Relaxed point defects in SrBi2O6 (P-31m)

Each is one defect in a periodic cell, named by the atoms that it adds and removes. Nearby atoms may have rearranged, and its site needn't be the most stable one. Unless it was free, the lattice is the bulk crystal's, which may come from another functional.

Sn in place of one Bi atom (Bi11O36SnSr6, charge +1), loosely relaxed in r2SCAN:
54
Lattice="8.3569 4.8249 0 0 9.6498 0 0 0 10.7336" pbc="T T T"
O 4.435 7.753 1.294
O 4.942 4.762 1.398
O 1.828 3.015 1.492
O 2.082 9.609 1.497
O 1.675 6.5 1.606
O 7.474 6.603 1.574
O 4.616 11.402 1.554
O 7.372 12.518 1.569
O 7.034 9.344 2.088
Bi 5.597 6.445 2.445
Sn 0.218 3.091 2.685
Bi 2.802 8.003 2.655
Bi 2.847 11.223 2.681
Bi 5.613 12.876 2.707
Bi 0.005 6.403 2.92
O 6.563 8.535 3.278
O 0.803 4.701 3.796
O 6.348 4.951 3.76
O 3.986 6.657 3.796
O 3.574 9.603 3.809
O 1.091 1.735 3.875
O 3.862 3.043 3.864
O 1.133 7.818 3.962
O 6.647 11.585 4.069
Sr 2.841 4.837 5.378
Sr 0.008 9.628 5.396
Sr 5.506 9.726 5.433
O 7.303 6.665 6.815
O 4.531 7.867 6.837
O 2.08 9.661 6.842
O 1.763 3.091 6.894
O 4.875 4.816 6.852
O 1.735 6.598 6.873
O 7.622 9.666 6.878
O 4.524 11.468 6.889
O 7.332 12.706 6.916
Bi 2.76 1.622 8.049
Bi 5.565 6.44 8.022
Bi 2.777 8.041 8.02
Bi 8.347 8.05 8.048
Bi 5.572 3.23 8.078
Bi 8.349 11.262 8.075
O 0.99 1.755 9.202
O 6.299 4.853 9.224
O 3.805 6.599 9.179
O 1.053 7.848 9.244
O 6.585 7.867 9.218
O 3.476 9.651 9.212
O 3.817 3.019 9.253
O 0.669 4.82 9.279
O 6.597 11.446 9.261
Sr 2.81 4.83 10.702
Sr 0.015 9.598 10.72
Sr 5.476 9.669 10.664

Sn in place of one Bi atom (Bi23O72SnSr12, charge -1), relaxed in r2SCAN:
108
Lattice="11.1426 0 -5.3668 -5.5713 9.6498 -5.3668 5.5713 9.6498 5.3668" pbc="T T T"
Bi 5.571 6.438 -8.049
Bi 2.787 8.062 -8.039
Bi 8.297 11.291 -8.049
O 9.387 3.034 -6.887
O 6.301 4.825 -6.873
O 3.813 6.609 -6.874
O 9.387 6.621 -6.883
O 1.026 7.869 -6.859
O 6.602 7.868 -6.872
O -2.06 9.648 -6.879
O 3.509 9.646 -6.852
O 9.07 9.664 -6.885
O 1.049 11.433 -6.89
O 6.57 11.454 -6.891
O 3.847 12.707 -6.891
O 9.389 12.691 -6.852
O 6.293 14.437 -6.89
O 9.383 16.256 -6.875
Sr 2.793 4.829 -5.367
Sr 11.116 9.633 -5.366
Sr -0.001 9.679 -5.367
Sr 5.591 9.692 -5.393
Sr 2.812 14.435 -5.393
Sr 8.309 14.47 -5.392
Sr 11.122 0.042 -5.341
Sr 8.403 4.819 -5.341
O 7.322 3.037 -3.882
O 4.846 4.822 -3.861
O 1.755 6.609 -3.865
O 7.331 6.606 -3.858
O -1.027 7.869 -3.873
O 4.546 7.87 -3.859
O -3.51 9.645 -3.882
O 2.058 9.648 -3.854
O 7.644 9.642 -3.851
O 10.112 11.431 -3.854
O 1.743 12.681 -3.851
O 10.411 14.476 -3.86
O 7.326 16.271 -3.85
O 10.111 17.517 -3.859
O 10.143 1.804 -3.845
O 10.419 4.788 -3.844
O 10.12 7.847 -3.845
O -1.049 11.433 -3.847
O 4.536 11.436 -3.847
O 7.326 12.684 -3.845
O 4.853 14.477 -3.847
Bi 8.418 1.641 -2.684
Bi 5.588 3.205 -2.696
Sn 11.141 3.216 -2.684
Bi -0.006 6.438 -2.693
Bi 5.576 6.429 -2.684
Bi 11.143 6.364 -2.684
Bi 2.789 8.038 -2.684
Bi 8.373 8.029 -2.671
Bi 13.91 8.028 -2.695
Bi -2.788 8.062 -2.693
Bi 8.359 11.249 -2.673
Bi 2.777 11.258 -2.673
Bi -0.02 12.855 -2.673
Bi 5.57 12.865 -2.672
Bi 11.141 12.87 -2.684
Bi -0.006 16.077 -2.683
Bi 5.576 16.088 -2.672
O 1.034 1.787 -1.521
O 3.826 3.032 -1.516
O 0.719 4.826 -1.52
O 6.297 4.82 -1.508
O 3.813 6.601 -1.509
O 9.386 6.613 -1.484
O 12.164 7.848 -1.52
O 1.028 7.866 -1.513
O 6.601 7.866 -1.507
O 3.509 9.648 -1.503
O 14.639 9.642 -1.516
O 9.085 9.651 -1.491
O 1.028 11.427 -1.493
O 6.6 11.431 -1.497
O 12.17 11.43 -1.515
O 3.812 12.691 -1.497
O 9.387 12.69 -1.502
O 0.724 14.47 -1.507
O 6.294 14.474 -1.494
O 3.814 16.258 -1.503
O 1.025 17.517 -1.506
Sr 2.759 4.784 0.026
Sr 5.57 9.638 0
Sr 11.168 9.633 0
Sr 2.776 14.479 0
O 1.722 3.056 1.525
O 4.845 4.82 1.506
O 1.758 6.609 1.485
O 7.328 6.601 1.507
O 4.54 7.865 1.508
O 10.113 7.867 1.516
O 2.057 9.649 1.49
O 7.63 9.647 1.503
O 13.215 9.664 1.519
O 4.541 11.431 1.496
O 10.113 11.426 1.491
O 1.754 12.691 1.504
O 7.327 12.689 1.497
O 4.845 14.475 1.496
O 1.758 16.258 1.509
Bi 8.351 8.037 2.684
Bi 2.783 11.249 2.672
Bi 8.365 11.257 2.672
Bi 5.57 12.866 2.671

Sn in place of one Bi atom (Bi23O72SnSr12, atomic moments summing to 0.8 μB), loosely relaxed in r2SCAN:
108
Lattice="11.1426 0 -5.3668 -5.5713 9.6498 -5.3668 5.5713 9.6498 5.3668" pbc="T T T"
Bi 5.571 6.435 -8.048
Bi 2.789 8.058 -8.043
Bi 2.815 11.278 -8.046
Bi 8.326 11.277 -8.05
O 9.39 3.029 -6.864
O 6.298 4.826 -6.871
O 3.815 6.615 -6.872
O 9.384 6.621 -6.876
O 1.031 7.871 -6.869
O 6.605 7.866 -6.875
O -2.062 9.648 -6.873
O 3.514 9.66 -6.861
O 9.067 9.667 -6.875
O 1.047 11.437 -6.877
O 6.544 11.427 -6.919
O 3.842 12.732 -6.917
O 9.376 12.691 -6.863
O 6.326 14.432 -6.916
O 9.387 16.261 -6.878
Sr 11.133 0 -5.361
Sr 2.79 4.828 -5.366
Sr 8.37 4.834 -5.354
Sr 5.58 9.65 -5.37
Sr 11.13 9.642 -5.366
Sr 0 9.665 -5.366
Sr 8.351 14.486 -5.372
O 7.339 3.04 -3.87
O 4.853 4.82 -3.861
O 1.752 6.609 -3.858
O 7.328 6.612 -3.856
O 10.119 7.847 -3.857
O -1.03 7.873 -3.864
O 4.542 7.865 -3.858
O 2.061 9.648 -3.859
O 7.643 9.641 -3.858
O -3.515 9.661 -3.87
O -1.05 11.439 -3.855
O 4.532 11.439 -3.865
O 10.114 11.436 -3.86
O 1.745 12.686 -3.857
O 7.327 12.679 -3.868
O 4.859 14.479 -3.87
O 10.419 14.475 -3.86
O 7.329 16.272 -3.856
O 10.112 17.516 -3.855
O 10.169 1.779 -3.815
O 10.396 4.782 -3.818
Bi 2.793 1.609 -2.685
Bi 0.002 3.217 -2.677
Bi 5.588 3.209 -2.69
Sn 11.141 3.221 -2.682
Bi -0.006 6.441 -2.684
Bi 5.573 6.431 -2.682
Bi 11.141 6.398 -2.686
Bi 2.787 8.04 -2.682
Bi 8.373 8.032 -2.677
Bi 13.918 8.033 -2.69
Bi -2.786 8.059 -2.688
Bi 2.776 11.259 -2.681
Bi 8.361 11.25 -2.682
Bi 13.924 11.25 -2.684
Bi -0.012 12.86 -2.677
Bi 5.573 12.866 -2.689
Bi 11.144 12.869 -2.682
Bi 5.575 16.089 -2.682
O 1.04 1.791 -1.498
O 3.828 3.037 -1.51
O 0.715 4.831 -1.499
O 6.293 4.822 -1.508
O 3.815 6.608 -1.506
O 9.394 6.599 -1.496
O 12.167 7.845 -1.512
O 1.031 7.866 -1.506
O 6.608 7.863 -1.506
O 9.086 9.647 -1.501
O 14.643 9.642 -1.508
O 3.509 9.653 -1.507
O 1.024 11.431 -1.501
O 6.6 11.433 -1.512
O 12.172 11.434 -1.507
O 3.817 12.692 -1.51
O 9.386 12.689 -1.508
O 0.72 14.472 -1.505
O 6.296 14.474 -1.51
O 3.818 16.257 -1.509
O 1.031 17.514 -1.506
Sr 2.788 4.814 0.007
Sr 8.357 4.808 -0.012
Sr 5.572 9.645 0
Sr 11.157 9.642 0
Sr 2.782 14.478 0.001
O 4.849 4.822 1.509
O 1.75 6.601 1.496
O 7.328 6.607 1.504
O 4.538 7.864 1.506
O 10.113 7.867 1.508
O 2.059 9.647 1.5
O 7.632 9.651 1.508
O 13.22 9.666 1.512
O 4.543 11.434 1.512
O 10.117 11.431 1.502
O 1.76 12.691 1.51
O 7.327 12.693 1.512
O 4.846 14.474 1.512
O 1.756 16.266 1.508
O 1.733 3.092 1.556
Bi 5.571 6.432 2.683
Bi 8.356 8.039 2.683
